Relaxed surfaces of Nb2TaAu (Ama2)

Miller indices refer to the conventional cell with roughly a = 5.2 Å, b = 7.4 Å, c = 7.4 Å. A slab's termination, or an adsorbate's site, needn't be the most stable one. Unless it was free, the lattice is the bulk crystal's, which may come from another functional.

A (110) slab (8 Au, 16 Nb and 8 Ta atoms), relaxed in r2SCAN:
32
Lattice="7.3952 0 0 0 9.0331 0 0 0 22.3386" pbc="T T F"
Nb 2.884 3.239 7.704
Ta 0.799 7.756 7.764
Au 5.598 2.174 8.014
Au 5.502 6.662 8.018
Nb 0.146 4.324 8.061
Nb 3.549 8.842 8.067
Ta 1.058 1.551 8.624
Nb 2.639 6.081 8.602
Ta 4.6 4.487 9.493
Nb 6.495 8.993 9.47
Nb 3.63 1.54 10.034
Nb 0.069 6.048 10.062
Au 1.866 3.81 10.288
Au 1.844 8.33 10.308
Nb 6.52 3.051 10.595
Ta 4.569 7.555 10.61
Ta 0.871 1.523 11.729
Nb 2.823 6.027 11.744
Au 5.541 0.748 12.03
Au 5.563 5.268 12.051
Nb 3.766 3.03 12.277
Nb 7.327 7.538 12.305
Ta 0.902 4.591 12.845
Nb 2.797 0.085 12.868
Nb 6.336 2.997 13.737
Ta 4.755 7.527 13.715
Nb 7.246 0.236 14.272
Au 1.804 2.415 14.32
Nb 3.843 4.754 14.278
Au 1.901 6.904 14.324
Ta 4.496 1.322 14.575
Nb 6.582 5.839 14.634

A (110) slab with H added as an adsorbate (8 Au, 1 H, 16 Nb and 8 Ta atoms), relaxed in r2SCAN with the first 16 atoms held:
33
Lattice="7.3952 0 0 0 9.0331 0 0 0 22.3386" pbc="T T F"
Nb 2.885 3.239 6.455
Ta 0.799 7.756 6.514
Au 5.598 2.174 6.764
Nb 0.145 4.323 6.811
Au 5.502 6.663 6.768
Nb 3.549 8.842 6.817
Ta 1.058 1.551 7.373
Nb 2.639 6.081 7.352
Ta 4.6 4.487 8.244
Nb 6.495 8.993 8.22
Nb 3.63 1.54 8.784
Nb 0.068 6.048 8.812
Au 1.866 3.81 9.037
Au 1.844 8.33 9.058
Nb 6.52 3.051 9.345
Ta 4.569 7.555 9.36
Ta 0.88 1.531 10.47
Nb 2.811 6.023 10.494
Au 5.542 0.757 10.781
Au 5.556 5.263 10.807
Nb 3.76 3.031 11.044
Nb 7.319 7.545 11.047
Nb 2.796 0.08 11.618
Ta 0.883 4.568 11.598
Nb 6.307 2.989 12.525
Ta 4.766 7.53 12.459
Nb 7.246 0.266 13.017
Nb 3.812 4.775 13.029
Au 1.806 2.418 13.081
Au 1.909 6.908 13.071
Ta 4.46 1.285 13.325
Nb 6.656 5.913 13.36
H 5.593 4.29 13.937

A (110) slab with H added as an adsorbate (8 Au, 1 H, 16 Nb and 8 Ta atoms), relaxed in r2SCAN with the first 16 atoms held:
33
Lattice="7.3952 0 0 0 9.0331 0 0 0 22.3386" pbc="T T F"
Nb 2.885 3.239 6.455
Ta 0.799 7.756 6.514
Au 5.598 2.174 6.764
Nb 0.145 4.323 6.811
Au 5.502 6.663 6.768
Nb 3.549 8.842 6.817
Ta 1.058 1.551 7.373
Nb 2.639 6.081 7.352
Ta 4.6 4.487 8.244
Nb 6.495 8.993 8.22
Nb 3.63 1.54 8.784
Nb 0.068 6.048 8.812
Au 1.866 3.81 9.037
Au 1.844 8.33 9.058
Nb 6.52 3.051 9.345
Ta 4.569 7.555 9.36
Ta 0.887 1.52 10.483
Nb 2.815 6.033 10.484
Au 5.553 0.745 10.794
Au 5.565 5.275 10.804
Nb 3.775 3.039 11.012
Nb 7.334 7.539 11.072
Nb 2.821 0.063 11.616
Ta 0.907 4.582 11.595
Nb 6.333 3.005 12.49
Ta 4.782 7.516 12.49
Nb 7.308 0.261 13.004
Nb 3.852 4.768 13.027
Au 1.81 2.425 13.067
Au 1.915 6.898 13.081
Ta 4.423 1.399 13.306
Nb 6.629 5.8 13.387
H 5.468 8.823 13.876

A (110) slab with H added as an adsorbate (8 Au, 1 H, 16 Nb and 8 Ta atoms), relaxed in r2SCAN with the first 16 atoms held:
33
Lattice="7.3952 0 0 0 9.0331 0 0 0 22.3386" pbc="T T F"
Nb 2.885 3.239 6.455
Ta 0.799 7.756 6.514
Au 5.598 2.174 6.764
Nb 0.145 4.323 6.811
Au 5.502 6.663 6.768
Nb 3.549 8.842 6.817
Ta 1.058 1.551 7.373
Nb 2.639 6.081 7.352
Ta 4.6 4.487 8.244
Nb 6.495 8.993 8.22
Nb 3.63 1.54 8.784
Nb 0.068 6.048 8.812
Au 1.866 3.81 9.037
Au 1.844 8.33 9.058
Nb 6.52 3.051 9.345
Ta 4.569 7.555 9.36
Ta 0.871 1.525 10.478
Nb 2.803 6.035 10.491
Au 5.544 0.751 10.784
Au 5.54 5.252 10.847
Nb 3.761 3.017 11.031
Nb 7.323 7.535 11.053
Nb 2.798 0.079 11.619
Ta 0.906 4.548 11.577
Nb 6.356 2.984 12.5
Ta 4.776 7.549 12.461
Nb 7.276 0.246 13.028
Au 1.817 2.417 13.087
Nb 3.737 4.712 13.059
Au 1.92 6.909 13.076
Ta 4.485 1.349 13.316
Nb 6.712 5.942 13.363
H 4.81 6.173 13.911

A (110) slab with CH3 added as an adsorbate (8 Au, 1 C, 3 H, 16 Nb and 8 Ta atoms), relaxed in r2SCAN with the first 16 atoms held:
36
Lattice="7.3952 0 0 0 9.0331 0 0 0 22.3386" pbc="T T F"
Nb 2.885 3.239 6.455
Ta 0.799 7.756 6.514
Au 5.598 2.174 6.764
Nb 0.145 4.323 6.811
Au 5.502 6.663 6.768
Nb 3.549 8.842 6.817
Ta 1.058 1.551 7.373
Nb 2.639 6.081 7.352
Ta 4.6 4.487 8.244
Nb 6.495 8.993 8.22
Nb 3.63 1.54 8.784
Nb 0.068 6.048 8.812
Au 1.866 3.81 9.037
Au 1.844 8.33 9.058
Nb 6.52 3.051 9.345
Ta 4.569 7.555 9.36
Ta 0.878 1.538 10.483
Nb 2.812 6.018 10.487
Au 5.545 0.773 10.784
Au 5.561 5.249 10.819
Nb 7.311 7.553 11.028
Nb 3.762 3.032 11.054
Nb 2.792 0.072 11.604
Ta 0.891 4.551 11.601
Ta 4.75 7.521 12.435
Nb 6.327 2.983 12.584
Nb 7.256 0.244 13.008
Nb 3.796 4.807 13.047
Au 1.823 2.402 13.099
Au 1.872 6.903 13.06
Ta 4.445 1.245 13.321
Nb 6.636 5.887 13.367
C 5.623 4.22 14.663
H 5.995 3.165 14.799
H 4.589 4.165 15.082
H 6.184 4.768 15.444

A (110) slab with CH3 added as an adsorbate (8 Au, 1 C, 3 H, 16 Nb and 8 Ta atoms), relaxed in r2SCAN with the first 16 atoms held:
36
Lattice="7.3952 0 0 0 9.0331 0 0 0 22.3386" pbc="T T F"
Nb 2.885 3.239 6.455
Ta 0.799 7.756 6.514
Au 5.598 2.174 6.764
Nb 0.145 4.323 6.811
Au 5.502 6.663 6.768
Nb 3.549 8.842 6.817
Ta 1.058 1.551 7.373
Nb 2.639 6.081 7.352
Ta 4.6 4.487 8.244
Nb 6.495 8.993 8.22
Nb 3.63 1.54 8.784
Nb 0.068 6.048 8.812
Au 1.866 3.81 9.037
Au 1.844 8.33 9.058
Nb 6.52 3.051 9.345
Ta 4.569 7.555 9.36
Ta 0.885 1.517 10.479
Nb 2.818 6.043 10.495
Au 5.546 0.73 10.81
Au 5.561 5.287 10.804
Nb 3.781 3.044 10.997
Nb 7.329 7.541 11.081
Nb 2.814 0.049 11.614
Ta 0.912 4.584 11.584
Nb 6.359 3.001 12.458
Ta 4.756 7.499 12.535
Nb 7.338 0.286 13.023
Nb 3.82 4.75 13.016
Au 1.842 2.422 13.058
Au 1.889 6.896 13.1
Ta 4.439 1.382 13.312
Nb 6.634 5.757 13.385
C 5.386 8.754 14.586
H 5.048 7.68 14.719
H 6.425 8.73 15.001
H 4.806 0.232 15.383

A (110) slab with CH3 added as an adsorbate (8 Au, 1 C, 3 H, 16 Nb and 8 Ta atoms), relaxed in r2SCAN with the first 16 atoms held:
36
Lattice="7.3952 0 0 0 9.0331 0 0 0 22.3386" pbc="T T F"
Nb 2.885 3.239 6.455
Ta 0.799 7.756 6.514
Au 5.598 2.174 6.764
Nb 0.145 4.323 6.811
Au 5.502 6.663 6.768
Nb 3.549 8.842 6.817
Ta 1.058 1.551 7.373
Nb 2.639 6.081 7.352
Ta 4.6 4.487 8.244
Nb 6.495 8.993 8.22
Nb 3.63 1.54 8.784
Nb 0.068 6.048 8.812
Au 1.866 3.81 9.037
Au 1.844 8.33 9.058
Nb 6.52 3.051 9.345
Ta 4.569 7.555 9.36
Ta 0.878 1.531 10.486
Nb 2.819 6.014 10.49
Au 5.549 0.758 10.775
Au 5.578 5.271 10.827
Nb 3.756 3.028 11.043
Nb 7.312 7.549 11.028
Nb 2.805 0.093 11.602
Ta 0.935 4.537 11.613
Ta 4.742 7.55 12.435
Nb 6.361 2.991 12.458
Nb 7.263 0.193 13.018
Au 1.866 6.871 13.042
Au 1.82 2.388 13.107
Nb 3.934 4.803 13.139
Ta 4.497 1.344 13.302
Nb 6.504 5.86 13.5
C 5.329 4.956 15.193
H 4.294 4.645 15.448
H 5.968 4.171 15.612
H 5.478 5.882 15.782
